Relaxed crystal structures

YFe2GaC (Cmcm), relaxed in PBEsol:
{"group": "Cmcm", "cell": {"a": 3.656, "b": 10.465, "c": 7.093}, "sites": [["Y", "4c", 0, 0.4577, 0.25], ["Fe", "8f", 0, 0.1652, 0.0564], ["Ga", "4c", 0, 0.7349, 0.25], ["C", "4a", 0, 0, 0]]}

Mn6GaSnC2 (P4/mmm), relaxed in r2SCAN:
{"group": "P4/mmm", "cell": {"a": 4.09, "c": 7.98}, "sites": [["Mn", "1a", 0, 0, 0], ["Mn", "1b", 0, 0, 0.5], ["Mn", "4i", 0, 0.5, 0.2403], ["Ga", "1c", 0.5, 0.5, 0], ["Sn", "1d", 0.5, 0.5, 0.5], ["C", "2g", 0, 0, 0.249]]}

Gd2Co2GaC (Immm), relaxed in r2SCAN:
{"group": "Immm", "cell": {"a": 4.01, "b": 6.071, "c": 8.491}, "sites": [["Gd", "4i", 0, 0, 0.3068], ["Co", "4g", 0, 0.2103, 0], ["Ga", "2b", 0, 0.5, 0.5], ["C", "2d", 0.5, 0, 0.5]]}

Y2Fe2Ga2C (C2/m), relaxed in PBEsol:
{"group": "C2/m", "cell": {"a": 10.646, "b": 3.907, "c": 6.887, "beta": 128.88}, "sites": [["Y", "4i", 0.4422, 0, 0.7141], ["Fe", "4i", 0.1941, 0, 0.0869], ["Ga", "4i", 0.1591, 0, 0.7083], ["C", "2a", 0, 0, 0]]}
